Relaxed structures from a DFT study of Rh(PF3)4 adsorbed on Al/Rh-terminated RhAl(110)

They can include metastable forms and reference structures, such as a clean host or a free molecule. Learned potentials proposed many of the starting structures, and made any amorphous part.

A slab (Al56F12P4Rh57), relaxed in rev-vdW-DF2 with the first 56 atoms held:
129
Lattice="14.6469 0 0 -4.8823 12.0831 0 0 0 25" pbc="T T F"
Al 3.662 0 6
Al 10.985 0 6
Rh 1.221 0.863 6
Rh 8.544 0.863 6
Al 6.103 1.726 6
Al 13.426 1.726 6
Rh 3.662 2.589 6
Rh 10.985 2.589 6
Al 1.221 3.452 6
Al 8.544 3.452 6
Rh -1.221 4.315 6
Rh 6.103 4.315 6
Al 3.662 5.178 6
Al 10.985 5.178 6
Rh 1.221 6.042 6
Rh 8.544 6.042 6
Al -1.221 6.905 6
Al 6.103 6.905 6
Rh 3.662 7.768 6
Rh 10.985 7.768 6
Al 1.221 8.631 6
Al 8.544 8.631 6
Rh -1.221 9.494 6
Rh 6.103 9.494 6
Al -3.662 10.357 6
Al 3.662 10.357 6
Rh 1.221 11.22 6
Rh 8.544 11.22 6
Al 0 0 8.114
Al 7.323 0 8.114
Rh 4.882 0.863 8.114
Rh 12.206 0.863 8.114
Al 2.441 1.726 8.114
Al 9.765 1.726 8.114
Rh 0 2.589 8.114
Rh 7.323 2.589 8.114
Al 4.882 3.452 8.114
Al 12.206 3.452 8.114
Rh 2.441 4.315 8.114
Rh 9.765 4.315 8.114
Al 0 5.178 8.114
Al 7.323 5.178 8.114
Rh -2.441 6.042 8.114
Rh 4.882 6.042 8.114
Al 2.441 6.905 8.114
Al 9.765 6.905 8.114
Rh 0 7.768 8.114
Rh 7.323 7.768 8.114
Al -2.441 8.631 8.114
Al 4.882 8.631 8.114
Rh 2.441 9.494 8.114
Rh 9.765 9.494 8.114
Al 0 10.357 8.114
Al 7.323 10.357 8.114
Rh -2.441 11.22 8.114
Rh 4.882 11.22 8.114
Al 3.654 0.001 10.231
Rh 1.219 0.865 10.172
Rh 8.544 0.861 10.173
Al 6.099 1.729 10.226
Al 13.434 1.724 10.235
Rh 3.661 2.59 10.174
Rh 10.985 2.592 10.177
Al 8.535 3.446 10.223
Al 1.219 3.455 10.233
Rh 6.102 4.316 10.177
Rh -1.237 4.357 10.221
Al 3.658 5.17 10.233
Al 10.988 5.179 10.244
Rh 8.548 6.037 10.176
Rh 1.198 6.059 10.198
Al 6.102 6.904 10.227
Rh 11.028 7.739 10.237
Rh 3.661 7.762 10.176
Al 1.217 8.63 10.228
Al 8.55 8.638 10.233
Rh -1.213 9.467 10.213
Rh 6.103 9.494 10.177
Al -3.656 10.352 10.236
Al 3.67 10.358 10.225
Rh 1.221 11.218 10.178
Rh 8.545 11.22 10.176
Al 6.108 12.077 10.229
Al -1.222 6.911 10.305
Rh 12.204 0.843 12.237
Rh 4.885 0.88 12.227
Rh 0.02 2.591 12.236
Rh 7.314 2.585 12.229
Rh 2.435 4.302 12.237
Rh 9.733 4.314 12.215
Rh 4.885 6.039 12.235
Rh 7.311 7.769 12.232
Rh 2.458 9.499 12.201
Rh 9.778 9.501 12.234
Rh -2.446 11.213 12.229
Rh 4.893 11.214 12.236
Al 9.706 6.958 12.343
Al 0.002 0.01 12.414
Al 7.327 0.009 12.387
Al 2.447 1.711 12.423
Al 9.763 1.697 12.372
Al 12.251 3.362 12.354
Al 4.871 3.456 12.424
Al 7.301 5.184 12.396
Al 2.478 6.851 12.366
Rh 0.079 7.788 12.378
Al 4.896 8.626 12.398
Al 7.339 10.347 12.424
Al -0.023 10.418 12.368
Al 0.018 5.181 12.485
Rh 12.098 5.914 12.539
Al -2.425 8.637 12.611
F 10.288 4.301 14.542
P 11.369 5.585 14.67
Rh -1.328 7.238 14.729
F 0.346 10.195 14.676
F 2.093 8.446 14.768
P 0.48 8.575 14.858
F 10.198 6.491 15.283
F 10.649 9.109 15.659
F -0.187 4.149 15.784
F 11.867 4.885 16.029
P -0.177 5.716 16.024
P -2.554 8.575 16.025
F 1.398 5.894 16.111
F 0.608 8.734 16.459
F -1.942 9.967 16.451
F -2.9 8.038 17.469
F -0.471 5.701 17.571

A slab (Al56F12P4Rh57), relaxed in rev-vdW-DF2 with the first 56 atoms held:
129
Lattice="14.6469 0 0 -4.8823 12.0831 0 0 0 25" pbc="T T F"
Al 3.662 0 6
Al 10.985 0 6
Rh 1.221 0.863 6
Rh 8.544 0.863 6
Al 6.103 1.726 6
Al 13.426 1.726 6
Rh 3.662 2.589 6
Rh 10.985 2.589 6
Al 1.221 3.452 6
Al 8.544 3.452 6
Rh -1.221 4.315 6
Rh 6.103 4.315 6
Al 3.662 5.178 6
Al 10.985 5.178 6
Rh 1.221 6.042 6
Rh 8.544 6.042 6
Al -1.221 6.905 6
Al 6.103 6.905 6
Rh 3.662 7.768 6
Rh 10.985 7.768 6
Al 1.221 8.631 6
Al 8.544 8.631 6
Rh -1.221 9.494 6
Rh 6.103 9.494 6
Al -3.662 10.357 6
Al 3.662 10.357 6
Rh 1.221 11.22 6
Rh 8.544 11.22 6
Al 0 0 8.114
Al 7.323 0 8.114
Rh 4.882 0.863 8.114
Rh 12.206 0.863 8.114
Al 2.441 1.726 8.114
Al 9.765 1.726 8.114
Rh 0 2.589 8.114
Rh 7.323 2.589 8.114
Al 4.882 3.452 8.114
Al 12.206 3.452 8.114
Rh 2.441 4.315 8.114
Rh 9.765 4.315 8.114
Al 0 5.178 8.114
Al 7.323 5.178 8.114
Rh -2.441 6.042 8.114
Rh 4.882 6.042 8.114
Al 2.441 6.905 8.114
Al 9.765 6.905 8.114
Rh 0 7.768 8.114
Rh 7.323 7.768 8.114
Al -2.441 8.631 8.114
Al 4.882 8.631 8.114
Rh 2.441 9.494 8.114
Rh 9.765 9.494 8.114
Al 0 10.357 8.114
Al 7.323 10.357 8.114
Rh -2.441 11.22 8.114
Rh 4.882 11.22 8.114
Al 3.668 -0.001 10.235
Al 10.983 0.005 10.226
Rh 1.223 0.864 10.185
Rh 8.542 0.865 10.173
Al 6.099 1.73 10.233
Al 13.417 1.722 10.223
Rh 3.648 2.616 10.217
Rh 10.983 2.592 10.177
Al 8.54 3.445 10.234
Al 1.223 3.452 10.238
Rh -1.22 4.32 10.175
Rh 6.073 4.334 10.209
Al 10.985 5.178 10.229
Rh 1.25 6.023 10.209
Rh 8.543 6.037 10.175
Al -1.216 6.912 10.233
Al 6.1 6.905 10.238
Rh 3.675 7.741 10.217
Rh 10.987 7.765 10.177
Al 1.224 8.627 10.233
Al 8.553 8.635 10.223
Rh -1.219 9.492 10.173
Rh 6.1 9.493 10.185
Al -3.659 10.352 10.226
Al 3.655 10.358 10.235
Rh 1.22 11.22 10.172
Rh 8.544 11.22 10.175
Al 3.662 5.178 10.281
Rh 4.893 0.874 12.231
Rh 12.195 0.867 12.233
Rh -0.026 2.578 12.202
Rh 7.313 2.582 12.237
Rh 9.767 4.317 12.236
Rh 12.203 6.04 12.235
Rh 0.01 7.775 12.237
Rh 7.35 7.778 12.202
Rh 2.429 9.483 12.231
Rh 9.775 9.49 12.233
Rh -2.445 11.197 12.227
Rh 4.886 11.243 12.227
Al 2.461 1.651 12.413
Al 9.751 1.736 12.424
Al 12.187 3.453 12.399
Rh 2.369 4.253 12.42
Al 7.361 5.134 12.358
Al -0.038 5.223 12.357
Rh 4.955 6.102 12.419
Al 9.784 6.903 12.399
Al -2.427 8.621 12.424
Al 4.862 8.707 12.415
Al -0.001 10.369 12.415
Al 7.333 10.375 12.393
Al 2.441 12.071 12.415
Al 9.755 12.065 12.393
Al 4.89 3.463 12.523
Al 2.433 6.893 12.523
F 2.154 1.943 14.568
F 5.163 8.419 14.563
P 1.965 3.597 14.739
P 5.354 6.764 14.739
F 0.357 3.712 14.806
Rh 3.659 5.184 14.752
F 6.962 6.649 14.807
F 4.78 2.259 16.027
P 4.922 3.833 16.047
F 6.5 3.926 15.961
F 0.815 6.441 15.955
P 2.393 6.533 16.044
F 2.536 8.107 16.026
F 5.346 7.021 16.35
F 1.973 3.345 16.35
F 4.785 4.034 17.602
F 2.525 6.332 17.6
